Relaxed point defects in HgZn3Te4 (Pmn21)

Each is one defect in a periodic cell, named by the atoms that it adds and removes. Nearby atoms may have rearranged, and its site needn't be the most stable one. Unless it was free, the lattice is the bulk crystal's, which may come from another functional.

One interstitial H atom (HHg6Te24Zn18, charge +1), loosely relaxed in r2SCAN+rVV10:
49
Lattice="0 7.551 -7.1916 8.721 0 -7.1916 -8.721 -7.551 -7.1916" pbc="T T T"
Te -0.01 1.234 -18.768
Zn -0.004 -1.293 -18.025
Zn 2.17 2.531 -18.045
Te -0.041 -1.43 -15.4
Te 2.246 2.503 -15.406
Te -4.382 -1.251 -15.171
Zn 2.123 -2.571 -14.46
Hg -0.033 -6.318 -14.374
Zn -2.227 -2.566 -14.449
Hg -0.035 1.185 -14.373
Zn 4.302 1.238 -14.394
Zn -4.4 1.265 -14.431
Zn 6.491 5.035 -14.441
Te -4.396 -6.158 -11.765
Te -6.658 -2.558 -11.815
Te -2.121 -2.589 -11.823
Te 2.087 -2.573 -11.829
Te -4.384 1.385 -11.807
Te 4.335 1.389 -11.787
Te 2.083 4.997 -11.801
Te 6.635 4.981 -11.807
Te -0.013 1.224 -11.556
Zn -0.019 -1.322 -10.961
Zn -2.195 -5.031 -10.851
Zn -2.202 2.517 -10.879
Zn 2.157 2.539 -10.87
Zn -6.548 -4.985 -10.807
Hg -4.373 -1.253 -10.81
Hg 4.341 -1.248 -10.78
Zn 6.496 2.55 -10.813
Hg 4.379 6.303 -10.769
Te -0.037 -1.698 -8.288
Te -6.469 -5.02 -8.19
Te -2.3 -5.046 -8.216
Te 6.408 2.539 -8.195
Te -2.382 2.574 -8.238
Te 2.313 2.568 -8.226
Te -0.028 6.138 -8.217
Te -4.414 -1.265 -8.005
Te 4.323 -1.228 -7.981
H -0.06 -0.093 -7.764
Zn 2.158 5.035 -7.25
Zn -2.346 -2.64 -7.213
Zn 2.25 -2.634 -7.208
Zn 4.347 1.28 -7.175
Hg -0.041 1.954 -6.956
Te -2.108 -2.573 -4.608
Te -0.019 1.244 -4.312
Zn -0.013 -1.337 -3.653

One interstitial H atom (HHg6Te24Zn18, charge -1), loosely relaxed in r2SCAN+rVV10:
49
Lattice="0 7.551 -7.1916 8.721 0 -7.1916 -8.721 -7.551 -7.1916" pbc="T T T"
Te 0.032 1.291 -18.717
Zn 2.213 2.626 -17.986
Zn 0.003 -1.235 -17.9
Te 0.174 -1.513 -15.324
Te 2.251 2.606 -15.349
Te -4.343 -1.316 -15.162
Zn -2.08 -2.49 -14.466
Zn -4.353 1.224 -14.527
Hg 0.025 1.089 -14.376
Zn 4.352 1.405 -14.38
Zn 6.561 5.054 -14.403
Hg -0.013 -6.291 -14.321
Te -4.364 1.495 -11.869
Te -4.342 -6.106 -11.787
Te -6.649 -2.49 -11.801
Te -2.034 -2.501 -11.816
Te 4.364 1.408 -11.757
Te 2.103 5.043 -11.811
Te 6.679 5.032 -11.764
Te 2.032 -2.455 -11.695
Te -0.012 1.317 -11.556
Hg -4.323 -1.135 -10.95
Zn -6.528 -4.947 -10.878
Zn -2.169 -4.932 -10.834
Zn -2.202 2.617 -10.801
Zn 2.193 2.589 -10.833
Zn 6.542 2.57 -10.823
Hg 4.384 6.331 -10.769
Hg 4.379 -1.28 -10.696
Zn -0.022 -1.177 -10.677
Te -6.451 -5.057 -8.255
Te -2.238 -5.046 -8.215
Te 2.247 2.548 -8.192
Te -2.25 2.615 -8.167
Te 6.455 2.579 -8.186
Te 0.019 6.188 -8.187
Te -0.17 -1.506 -8.115
Te -4.352 -1.045 -8.135
Te 4.358 -1.216 -7.899
Zn 2.089 -2.447 -7.279
Hg -0.019 1.1 -7.242
Zn 4.351 1.332 -7.222
Zn 2.158 4.995 -7.23
Zn -5.835 -2.862 -6.946
Zn -3.017 -2.923 -6.897
H -4.413 -3.563 -6.251
Te -2.019 -2.479 -4.522
Te 0.015 1.31 -4.414
Zn 0.083 -1.192 -3.62

One interstitial H atom (HHg6Te24Zn18, atomic moments summing to 0.6 μB), relaxed in r2SCAN+rVV10:
49
Lattice="0 7.551 -7.1916 8.721 0 -7.1916 -8.721 -7.551 -7.1916" pbc="T T T"
Te -0.014 1.251 -18.765
Zn -0.023 -1.273 -18.012
Zn 2.168 2.543 -18.033
Te -0.04 -1.413 -15.387
Te 2.28 2.465 -15.393
Te -4.398 -1.248 -15.174
Zn -2.235 -2.553 -14.451
Zn 2.137 -2.555 -14.461
Hg -0.034 -6.313 -14.38
Zn 4.363 1.242 -14.414
Zn -4.414 1.25 -14.417
Zn 6.476 5.059 -14.433
Hg -0.026 1.221 -14.336
Te -4.402 -6.141 -11.779
Te -2.137 -2.574 -11.835
Te 2.093 -2.564 -11.838
Te -6.669 -2.535 -11.8
Te -4.38 1.405 -11.797
Te 4.336 1.396 -11.794
Te 2.054 5.015 -11.818
Te 6.618 5.002 -11.797
Te -0.019 1.235 -11.523
Zn -0.023 -1.33 -10.948
Zn 2.17 2.563 -10.855
Zn -6.553 -4.974 -10.805
Zn -2.203 -5.011 -10.846
Hg -4.383 -1.231 -10.796
Hg 4.356 -1.246 -10.778
Zn -2.209 2.553 -10.828
Zn 6.488 2.559 -10.805
Hg 4.343 6.309 -10.779
Te -0.032 -1.928 -8.391
Te -2.328 -5.089 -8.209
Te -6.464 -5.008 -8.182
Te -2.373 2.626 -8.216
Te 2.314 2.642 -8.237
Te 6.411 2.552 -8.182
Te -0.039 6.151 -8.21
Te -4.379 -1.278 -7.994
Te 4.3 -1.199 -7.977
H 0.017 -0.156 -7.74
Zn -2.3 -2.662 -7.236
Zn 2.233 -2.648 -7.23
Zn 4.309 1.329 -7.206
Zn 2.14 5.047 -7.238
Hg -0.022 1.546 -7.081
Te -2.089 -2.552 -4.62
Te -0.026 1.299 -4.282
Zn -0.012 -1.252 -3.656

One interstitial Ag atom (AgHg6Te24Zn18, charge +1), relaxed in r2SCAN+rVV10:
49
Lattice="0 7.551 -7.1916 8.721 0 -7.1916 -8.721 -7.551 -7.1916" pbc="T T T"
Te 0.02 1.227 -18.72
Zn 0.008 -1.35 -18.032
Zn 2.208 2.566 -17.996
Te -0.003 -1.375 -15.394
Te 2.274 2.549 -15.371
Te -4.378 -1.226 -15.16
Hg -0.016 -6.451 -14.421
Zn -2.232 -2.513 -14.427
Zn 2.218 -2.504 -14.442
Zn -4.356 1.299 -14.408
Zn 4.35 1.307 -14.397
Zn 6.508 4.992 -14.413
Hg -0.004 1.268 -14.33
Ag 0.006 -3.812 -13.277
Te -4.354 -6.151 -11.772
Te -6.63 -2.579 -11.805
Te 2.152 -2.499 -11.753
Te -4.355 1.424 -11.789
Te 4.354 1.415 -11.778
Te 2.093 4.996 -11.785
Te 6.636 4.985 -11.787
Te -2.129 -2.522 -11.735
Te 0.012 1.237 -11.546
Zn -6.539 -5.025 -10.836
Zn -2.19 -5.01 -10.805
Zn 0.013 -1.282 -10.784
Zn -2.163 2.529 -10.811
Zn 2.179 2.549 -10.819
Zn 6.547 2.539 -10.847
Hg 4.372 6.305 -10.771
Hg -4.494 -1.153 -10.716
Hg 4.534 -1.163 -10.695
Te -6.439 -4.998 -8.196
Te -2.271 -5.003 -8.187
Te -0.004 -1.401 -8.17
Te 2.278 2.542 -8.191
Te -2.28 2.556 -8.19
Te 6.429 2.559 -8.205
Te -0.004 6.076 -8.209
Te -4.326 -1.232 -7.94
Te 4.337 -1.247 -7.927
Zn -2.166 -2.566 -7.228
Zn 2.145 -2.557 -7.219
Hg -0.012 1.246 -7.173
Zn 4.346 1.293 -7.202
Zn 2.188 4.983 -7.238
Te -2.054 -2.585 -4.598
Te 0.004 1.246 -4.372
Zn 0.02 -1.281 -3.652

One interstitial Ag atom (AgHg6Te24Zn18, charge -1), relaxed in r2SCAN+rVV10:
49
Lattice="0 7.551 -7.1916 8.721 0 -7.1916 -8.721 -7.551 -7.1916" pbc="T T T"
Te 0.045 1.235 -18.754
Zn -0.037 -1.326 -18.117
Zn 2.269 2.517 -18.106
Te -0.139 -1.737 -15.59
Te 2.395 2.758 -15.561
Te -1.964 2.416 -15.281
Te -4.375 -1.27 -15.136
Zn 2.089 -2.595 -14.535
Zn -4.158 1.288 -14.461
Hg 0.107 -6.32 -14.355
Zn -2.266 -2.653 -14.411
Zn 4.316 1.406 -14.436
Zn 6.477 5.043 -14.426
Hg 0.492 0.858 -14.27
Ag 2.668 -0.234 -13.138
Te -6.658 -2.572 -11.815
Te -2.081 -2.578 -11.769
Te 1.91 -2.578 -11.83
Te -4.297 1.41 -11.829
Te 2.023 5.015 -11.794
Te 6.561 5.032 -11.824
Te -4.296 -6.115 -11.732
Te 4.365 1.546 -11.727
Te -0.127 1.374 -11.367
Hg -4.375 -1.24 -10.852
Zn -6.493 -5.006 -10.802
Zn -0.087 -1.166 -10.77
Zn 2.111 2.57 -10.757
Zn 6.64 2.63 -10.768
Zn -2.108 -5.008 -10.702
Hg 4.262 -1.254 -10.745
Zn -2.266 2.64 -10.692
Hg 4.288 6.331 -10.745
Te -6.306 -5.061 -8.189
Te 6.481 2.468 -8.159
Te -0.033 6.134 -8.189
Te -0.064 -1.381 -8.146
Te -2.26 2.584 -8.089
Te 2.333 2.552 -8.133
Te -4.333 -1.293 -8.033
Te 4.319 -1.209 -7.942
Zn -2.193 -2.675 -7.223
Zn 2.13 -2.482 -7.243
Hg 0.033 1.257 -7.164
Zn 4.406 1.275 -7.154
Zn 2.145 5.008 -7.238
Te -2.142 -2.513 -4.584
Te 0.04 1.277 -4.345
Zn -0.043 -1.267 -3.625

One interstitial Ag atom (AgHg6Te24Zn18, atomic moments summing to 0.6 μB), relaxed in r2SCAN+rVV10:
49
Lattice="0 7.551 -7.1916 8.721 0 -7.1916 -8.721 -7.551 -7.1916" pbc="T T T"
Te 0.03 1.226 -18.748
Zn 0.002 -1.327 -18.054
Zn 2.226 2.498 -18.045
Te -0.06 -1.533 -15.459
Te 2.344 2.64 -15.45
Te -4.365 -1.268 -15.138
Zn 2.135 -2.599 -14.466
Hg 0.036 -6.334 -14.358
Zn -2.22 -2.597 -14.411
Hg 0.064 1.177 -14.364
Zn -4.302 1.264 -14.415
Zn 4.386 1.334 -14.427
Zn 6.533 5.006 -14.413
Ag 2.315 -0.065 -13.29
Te -4.321 -6.135 -11.759
Te -6.634 -2.573 -11.796
Te -2.054 -2.567 -11.776
Te 2.058 -2.565 -11.783
Te -4.325 1.398 -11.795
Te 4.383 1.44 -11.751
Te 2.089 4.999 -11.783
Te 6.623 4.999 -11.798
Te -0.032 1.293 -11.439
Zn -6.505 -5.014 -10.817
Zn -2.132 -5.011 -10.795
Hg -4.352 -1.258 -10.818
Zn -0.012 -1.262 -10.778
Zn -2.218 2.58 -10.762
Zn 2.185 2.567 -10.776
Zn 6.614 2.577 -10.795
Hg 4.387 -1.265 -10.719
Hg 4.36 6.319 -10.747
Te -6.389 -5.041 -8.189
Te -2.206 -5.022 -8.163
Te -0.004 -1.399 -8.159
Te 2.317 2.544 -8.154
Te 6.468 2.52 -8.176
Te 0 6.128 -8.184
Te -2.24 2.56 -8.149
Te -4.342 -1.274 -7.998
Te 4.367 -1.243 -7.927
Zn -2.166 -2.576 -7.205
Zn 2.176 -2.513 -7.221
Hg 0.034 1.238 -7.152
Zn 4.393 1.276 -7.187
Zn 2.165 4.996 -7.227
Te -2.064 -2.552 -4.582
Te 0.037 1.245 -4.35
Zn 0.022 -1.291 -3.616

One interstitial S atom (Hg6STe24Zn18, charge -2), loosely relaxed in r2SCAN+rVV10:
49
Lattice="0 7.551 -7.1916 8.721 0 -7.1916 -8.721 -7.551 -7.1916" pbc="T T T"
Te 0.002 1.038 -18.997
Zn -0.016 -1.397 -18.124
Te -0.009 -1.33 -15.495
Te 2.425 2.455 -15.255
Te -4.444 -1.175 -15.218
Hg -0.029 -6.339 -14.556
Zn -2.222 -2.452 -14.596
Zn 2.2 -2.468 -14.627
Zn 6.478 4.999 -14.457
Zn 4.456 1.2 -14.327
Hg -0.001 1.344 -14.308
Zn -4.481 1.306 -14.249
Te -2.234 -2.459 -12.011
Te 2.235 -2.441 -12.042
Te -4.22 -6.084 -11.791
Te -6.603 -2.596 -11.822
Te 6.572 4.946 -11.823
Te 2.113 4.955 -11.794
Te 4.386 1.352 -11.722
Te -4.504 1.56 -11.665
Te -0.006 1.097 -11.504
Zn -6.422 -5.04 -10.859
Hg -4.364 -1.084 -10.87
Zn -1.847 -4.84 -10.768
Zn 1.858 -4.827 -10.761
Zn 0.008 -1.672 -10.796
Hg 4.438 -1.304 -10.755
Zn -2.148 2.481 -10.827
Zn 2.134 2.476 -10.838
Zn 6.533 2.531 -10.825
Hg 4.331 6.41 -10.825
S 0.014 -3.795 -9.79
Te -6.456 -4.979 -8.241
Te -2.258 2.554 -8.181
Te 2.283 2.568 -8.195
Te 6.406 2.601 -8.227
Te -0.029 6.083 -8.243
Te -2.419 -5.102 -8.088
Te -4.264 -1.271 -8.064
Te 0.003 -1.231 -8.068
Te 4.31 -1.239 -7.958
Zn -2.123 -2.615 -7.252
Zn 2.167 5.006 -7.254
Zn 2.103 -2.603 -7.245
Zn 4.347 1.307 -7.208
Hg 0.008 1.293 -7.046
Te -2.019 -2.602 -4.598
Te 0.049 1.272 -4.264
Zn 0.046 -1.309 -3.668

One interstitial S atom (Hg6STe24Zn18), loosely relaxed in r2SCAN+rVV10:
49
Lattice="0 7.551 -7.1916 8.721 0 -7.1916 -8.721 -7.551 -7.1916" pbc="T T T"
Te 0.007 1.161 -18.77
Zn 2.211 2.347 -18.106
Zn 0.082 -1.337 -17.956
Te 2.267 2.511 -15.468
Te 0.083 -1.512 -15.339
Te -4.319 -1.368 -15.171
Zn 2.228 -2.901 -14.582
Hg 0.01 -6.438 -14.374
Zn -2.127 -2.622 -14.431
Zn -4.327 1.165 -14.442
Zn 4.317 1.23 -14.434
Zn 6.585 4.919 -14.389
Hg 0.03 1.161 -14.334
S 2.811 -3.529 -12.381
Te 2.045 -1.284 -11.912
Te -4.291 -6.183 -11.802
Te -6.614 -2.626 -11.821
Te -1.982 -2.647 -11.793
Te -4.284 1.182 -11.81
Te 4.468 1.666 -11.838
Te 2.063 5.028 -11.819
Te 6.712 5.048 -11.767
Te -0.074 1.406 -11.52
Zn -6.526 -5.115 -10.98
Zn -2.135 -5.061 -10.782
Hg -4.288 -1.426 -10.772
Zn -2.322 2.619 -10.833
Zn 2.203 2.595 -10.835
Zn 6.672 2.636 -10.815
Hg 4.374 6.275 -10.776
Zn -0.18 -1.176 -10.665
Hg 4.491 -0.85 -10.544
Te -6.426 -5.296 -8.381
Te -2.258 -5.059 -8.165
Te -2.312 2.505 -8.215
Te 2.307 2.467 -8.205
Te 6.499 2.489 -8.2
Te 0.006 6.041 -8.23
Te -0.062 -1.467 -8.11
Te -4.406 -1.324 -7.993
Te 4.39 -1.31 -7.843
Zn 2.147 -2.609 -7.261
Zn 2.178 4.925 -7.26
Zn -2.271 -2.601 -7.187
Hg -0.028 1.217 -7.227
Zn 4.405 1.253 -7.212
Te -2.23 -2.489 -4.556
Te -0.011 1.198 -4.431
Zn -0.061 -1.335 -3.667

One interstitial S atom (Hg6STe24Zn18, charge +2), loosely relaxed in r2SCAN+rVV10:
49
Lattice="0 7.551 -7.1916 8.721 0 -7.1916 -8.721 -7.551 -7.1916" pbc="T T T"
S -0.996 0.586 -19.047
Zn -0.072 -1.28 -17.959
Zn 2.494 2.958 -17.78
Te 0.08 -1.434 -15.355
Te 2.31 2.534 -15.275
Hg -0.043 -6.379 -15.035
Te -4.27 -1.286 -15.036
Zn 2.266 -2.541 -14.401
Zn -4.334 1.254 -14.414
Zn 4.419 1.276 -14.384
Zn 6.556 4.977 -14.362
Zn -2.071 -2.556 -14.314
Hg 0.024 1.166 -14.322
Te 0.307 -4.866 -12.097
Te -6.703 -2.495 -11.817
Te 2.336 -2.238 -11.772
Te 4.32 1.442 -11.776
Te -4.398 1.471 -11.783
Te 2.104 4.944 -11.751
Te -1.786 -2.941 -11.677
Te 6.603 4.947 -11.739
Te -0.054 1.22 -11.542
Zn -6.685 -4.932 -10.812
Zn 2.118 2.503 -10.778
Zn 6.473 2.528 -10.8
Zn -2.181 2.57 -10.79
Zn 0.126 -1.257 -10.745
Hg 4.722 -1.053 -10.652
Hg 4.337 6.218 -10.651
Zn -2.498 -5.643 -10.641
Hg -4.755 -0.998 -10.592
Te -2.224 -5.07 -8.158
Te -6.359 -4.983 -8.213
Te 2.285 2.514 -8.159
Te -2.256 2.556 -8.179
Te 6.362 2.598 -8.171
Te 0.039 6.017 -8.214
Te 0.093 -1.397 -8.148
Te -4.252 -1.268 -7.929
Te 4.419 -1.272 -7.917
Zn -2.064 -2.579 -7.294
Zn 2.243 4.974 -7.254
Zn 2.23 -2.554 -7.173
Zn 4.342 1.235 -7.182
Hg -0.005 1.251 -7.135
Te -2.02 -2.588 -4.655
Te 4.035 1.284 -4.588
Te -0.082 1.239 -4.339
Zn 0.043 -1.321 -3.659

One interstitial S atom (Hg6STe24Zn18, charge -1, atomic moments summing to 0.6 μB), relaxed in r2SCAN+rVV10:
49
Lattice="0 7.551 -7.1916 8.721 0 -7.1916 -8.721 -7.551 -7.1916" pbc="T T T"
Te 0.008 1.196 -18.854
Zn -0.013 -1.312 -18.072
Te -0.008 -1.359 -15.455
Te -4.46 -1.204 -15.23
Te 2.421 2.44 -15.249
Zn -2.249 -2.482 -14.618
Zn 2.213 -2.51 -14.633
Hg -0.031 -6.286 -14.455
Zn 6.516 4.974 -14.438
Zn 4.457 1.172 -14.334
Zn -4.489 1.274 -14.297
Hg 0 1.303 -14.322
Te -2.272 -2.456 -12.031
Te 2.279 -2.429 -12.046
Te -4.256 -6.075 -11.792
Te -6.636 -2.557 -11.813
Te 2.108 4.95 -11.754
Te 6.608 4.982 -11.805
Te 4.403 1.37 -11.736
Te -4.507 1.543 -11.708
Te 0 1.121 -11.51
Zn 0.006 -1.583 -10.99
Zn -6.477 -5.026 -10.894
Hg -4.391 -1.083 -10.859
Zn 6.574 2.537 -10.851
Zn -2.18 2.461 -10.847
Zn 2.161 2.471 -10.832
Hg 4.341 6.412 -10.83
Zn -1.985 -4.786 -10.732
Zn 1.975 -4.746 -10.704
Hg 4.466 -1.263 -10.737
S 0.004 -3.671 -9.795
Te -6.466 -5.005 -8.264
Te -2.266 2.524 -8.202
Te 2.289 2.538 -8.197
Te 6.41 2.576 -8.245
Te -0.026 6.129 -8.198
Te -2.409 -5.118 -8.09
Te 0.018 -1.418 -8.126
Te -4.267 -1.29 -8.069
Te 4.338 -1.264 -7.945
Zn -2.174 -2.649 -7.202
Zn 2.18 -2.636 -7.179
Hg 0.007 1.248 -7.157
Zn 4.358 1.285 -7.206
Zn 2.148 4.99 -7.246
Te -2.02 -2.614 -4.57
Te 0.04 1.226 -4.355
Zn 0.04 -1.317 -3.627

One interstitial S atom (Hg6STe24Zn18, charge +1, atomic moments summing to 0.6 μB), loosely relaxed in r2SCAN+rVV10:
49
Lattice="0 7.551 -7.1916 8.721 0 -7.1916 -8.721 -7.551 -7.1916" pbc="T T T"
S -1.069 0.598 -18.9
Zn -0.147 -1.297 -17.9
Zn 2.592 2.668 -17.868
Te 0.012 -1.439 -15.306
Te 2.314 2.538 -15.318
Te -4.338 -1.259 -15.091
Hg 0.017 -6.326 -14.981
Zn 2.228 -2.514 -14.384
Zn -4.296 1.272 -14.399
Zn 4.403 1.278 -14.398
Zn 6.526 4.991 -14.351
Zn -2.172 -2.548 -14.321
Hg 0.019 1.202 -14.34
Te 0.502 -5.164 -12.17
Te -4.638 -6.184 -11.758
Te -4.185 1.362 -11.776
Te 4.33 1.392 -11.78
Te 2.077 4.952 -11.764
Te -2.063 -2.721 -11.69
Te -6.705 -2.368 -11.745
Te 2.25 -2.398 -11.747
Te 6.556 4.92 -11.732
Te 0.041 1.179 -11.545
Zn -6.678 -4.842 -10.874
Zn 0.027 -1.35 -10.782
Zn -2.066 2.541 -10.788
Zn 2.168 2.513 -10.776
Zn 6.469 2.497 -10.808
Zn -2.436 -5.261 -10.742
Hg -4.295 -1.29 -10.734
Hg 4.582 -1.148 -10.665
Hg 4.309 6.28 -10.697
Te -6.304 -4.938 -8.253
Te -2.22 -5.008 -8.169
Te 0.034 -1.406 -8.16
Te -2.244 2.569 -8.169
Te 6.367 2.589 -8.176
Te 0.015 6.062 -8.174
Te 2.282 2.556 -8.148
Te 4.379 -1.254 -7.902
Te -4.313 -1.247 -7.944
Zn -2.15 -2.542 -7.224
Zn 2.188 -2.549 -7.194
Zn 4.332 1.263 -7.165
Zn 2.201 5.003 -7.163
Hg 0.004 1.235 -7.14
Te -2.029 -2.581 -4.594
Te -0.051 1.254 -4.333
Zn 0.031 -1.301 -3.62

One interstitial Al atom (AlHg6Te24Zn18, charge +3), relaxed in r2SCAN+rVV10:
49
Lattice="0 7.551 -7.1916 8.721 0 -7.1916 -8.721 -7.551 -7.1916" pbc="T T T"
Te 0.004 1.108 -18.612
Zn 0.004 -1.491 -17.995
Zn 2.214 2.398 -17.941
Te -0.017 -1.446 -15.297
Te 2.275 2.497 -15.343
Te -4.528 -1.163 -15.219
Zn -2.492 -2.508 -14.53
Zn 2.432 -2.41 -14.541
Zn -4.402 1.309 -14.367
Zn 4.418 1.353 -14.394
Zn 6.511 5.066 -14.362
Hg -0.033 1.351 -14.254
Hg -0.059 -6.246 -14.232
Al 0.023 -3.554 -13.488
Te -2.021 -2.71 -11.878
Te 2.032 -2.705 -11.885
Te -6.625 -2.652 -11.807
Te -4.318 1.385 -11.768
Te 4.318 1.371 -11.776
Te 2.019 4.956 -11.775
Te -4.402 -6.203 -11.746
Te 6.603 4.934 -11.742
Te 0 1.197 -11.506
Zn 6.541 2.472 -10.87
Zn -2.226 -5.151 -10.785
Zn -6.598 -5.096 -10.837
Zn 0.012 -1.307 -10.793
Zn 2.162 2.528 -10.798
Hg 4.31 6.237 -10.835
Hg -4.606 -1.153 -10.725
Zn -2.151 2.51 -10.748
Hg 4.694 -1.106 -10.601
Te -2.313 -5.035 -8.182
Te -6.461 -4.926 -8.178
Te 0.015 -1.414 -8.197
Te -2.242 2.638 -8.153
Te 2.247 2.588 -8.183
Te 6.373 2.556 -8.201
Te -0.056 6.281 -8.116
Te -4.163 -1.175 -7.996
Te 4.29 -1.257 -7.885
Zn -2.089 -2.612 -7.217
Zn 2.112 -2.6 -7.203
Hg -0.018 1.227 -7.192
Zn 4.262 1.29 -7.166
Zn 2.085 5.025 -7.246
Te -2.064 -2.632 -4.589
Te -0.023 1.186 -4.388
Zn -0.019 -1.302 -3.582

One interstitial Al atom (AlHg6Te24Zn18, charge -1), relaxed in r2SCAN+rVV10:
49
Lattice="0 7.551 -7.1916 8.721 0 -7.1916 -8.721 -7.551 -7.1916" pbc="T T T"
Te -0.019 1.09 -18.774
Zn 0.047 -1.448 -18.093
Zn 2.083 2.418 -18.001
Te -0.122 -1.373 -15.467
Te 2.361 2.492 -15.375
Te -4.379 -1.271 -15.097
Zn 1.9 -2.73 -14.64
Zn -4.346 1.297 -14.585
Hg 0.003 -6.398 -14.361
Zn 6.535 4.867 -14.381
Zn -2.182 -2.543 -14.273
Hg 0.058 1.231 -14.336
Zn 4.344 1.151 -14.244
Te 1.514 -2.881 -12.071
Te -4.323 2.208 -12.108
Te 6.676 4.876 -11.759
Te -4.336 -6.152 -11.693
Te -6.478 -2.478 -11.746
Te -2.395 -2.463 -11.681
Te 2.184 4.954 -11.688
Te 0.114 1.156 -11.555
Te 4.392 1.306 -11.639
Zn -6.553 -4.943 -10.98
Zn -2.106 -4.938 -10.961
Zn -0.18 -1.354 -10.902
Zn -1.993 2.511 -10.838
Zn 2.267 2.504 -10.752
Zn 6.53 2.476 -10.754
Hg 4.468 6.279 -10.711
Hg -4.476 -0.337 -10.387
Hg 4.306 -1.478 -10.22
Te -6.497 -5.13 -8.36
Te -2.183 -5.091 -8.325
Te 0.128 -1.416 -8.291
Te -2.346 2.447 -8.225
Te -0.051 6.068 -8.189
Te 2.277 2.538 -8.12
Te 6.48 2.573 -8.126
Te -4.386 -1.509 -7.528
Te 4.389 -1.2 -7.524
Zn -1.96 -2.679 -7.403
Hg -0.046 1.198 -7.195
Zn 2.188 -2.618 -7.139
Zn 4.388 1.393 -7.095
Zn 2.116 4.993 -7.141
Al -4.429 -2.672 -5.14
Te -1.581 -2.727 -4.812
Te 0.009 1.242 -4.397
Zn 0.142 -1.232 -3.595

One interstitial Al atom (AlHg6Te24Zn18, atomic moments summing to 0.6 μB), relaxed in r2SCAN+rVV10:
49
Lattice="0 7.551 -7.1916 8.721 0 -7.1916 -8.721 -7.551 -7.1916" pbc="T T T"
Te -0.008 1.107 -18.754
Zn 0.05 -1.445 -18.084
Zn 2.072 2.44 -17.972
Te -0.094 -1.431 -15.443
Te 2.331 2.446 -15.36
Te -4.372 -1.297 -15.112
Zn -4.349 1.258 -14.572
Zn 1.913 -2.745 -14.504
Hg 0.018 1.17 -14.352
Zn 6.538 4.871 -14.422
Hg -0.015 -6.397 -14.345
Zn -2.182 -2.573 -14.307
Zn 4.346 1.104 -14.326
Te -4.342 2.134 -12.067
Te 1.64 -2.728 -11.87
Te 6.662 4.907 -11.795
Te -4.335 -6.188 -11.735
Te -6.477 -2.486 -11.729
Te -2.317 -2.512 -11.71
Te 4.375 1.419 -11.718
Te 2.161 4.969 -11.735
Te 0.065 1.202 -11.557
Zn -2.118 -4.979 -10.93
Zn -6.51 -4.941 -10.928
Zn -0.243 -1.273 -10.806
Zn -2.039 2.521 -10.776
Zn 6.566 2.513 -10.752
Zn 2.203 2.533 -10.743
Hg 4.458 6.283 -10.717
Hg 4.32 -1.156 -10.499
Hg -4.392 -0.432 -10.513
Te -6.492 -5.124 -8.299
Te -2.205 -5.082 -8.286
Te 0.079 -1.427 -8.214
Te -2.322 2.422 -8.185
Te -0.015 6.065 -8.156
Te 2.282 2.522 -8.128
Te 6.454 2.532 -8.135
Te 4.367 -1.284 -7.764
Te -4.385 -1.519 -7.667
Zn -1.976 -2.699 -7.276
Zn 2.179 -2.651 -7.18
Hg -0.012 1.205 -7.147
Zn 4.368 1.289 -7.144
Zn 2.142 4.97 -7.123
Al -4.402 -2.758 -5.3
Te -1.695 -2.635 -4.635
Te 0.034 1.273 -4.36
Zn 0.204 -1.184 -3.543

One interstitial Al atom (AlHg6Te24Zn18, charge +2, atomic moments summing to 0.5 μB), loosely relaxed in r2SCAN+rVV10:
49
Lattice="0 7.551 -7.1916 8.721 0 -7.1916 -8.721 -7.551 -7.1916" pbc="T T T"
Te -0.023 1.271 -18.73
Zn -0.026 -1.254 -18.015
Zn 2.133 2.538 -17.993
Te -0.078 -1.348 -15.396
Te 2.28 2.558 -15.385
Te -4.372 -1.291 -15.182
Zn 2.045 -2.479 -14.492
Zn -4.381 1.184 -14.475
Zn -2.205 -2.56 -14.418
Zn 4.35 1.324 -14.396
Zn 6.54 4.995 -14.419
Hg -0.073 -6.336 -14.329
Hg 0.026 1.261 -14.335
Te -4.368 -6.132 -11.765
Te -6.675 -2.516 -11.792
Te -2.008 -2.549 -11.789
Te 2.128 -2.531 -11.801
Te -4.356 1.429 -11.795
Te 4.378 1.451 -11.787
Te 2.072 5.01 -11.788
Te 6.648 5.005 -11.793
Te 0.054 1.28 -11.559
Zn -6.508 -4.961 -10.82
Zn -2.214 -4.99 -10.82
Hg -4.34 -1.431 -10.788
Zn -0.029 -1.203 -10.778
Zn -2.116 2.526 -10.78
Zn 2.215 2.583 -10.792
Zn 6.561 2.579 -10.808
Hg 4.376 6.311 -10.8
Hg 4.391 -1.088 -10.654
Te -6.464 -4.991 -8.156
Te -2.285 -4.977 -8.162
Te 0.078 -1.35 -8.188
Te -2.268 2.546 -8.181
Te 2.294 2.57 -8.177
Te 6.444 2.564 -8.186
Te -0.012 6.152 -8.18
Te -4.353 -1.238 -7.958
Te 4.367 -1.239 -7.905
Zn -2.057 -2.479 -7.286
Zn 2.197 -2.559 -7.211
Zn 4.357 1.311 -7.201
Zn 2.154 5.013 -7.235
Hg 0.025 1.302 -7.141
Al -4.353 -3.661 -6.025
Te -2.083 -2.551 -4.592
Te 0.025 1.304 -4.352
Zn 0.095 -1.19 -3.59
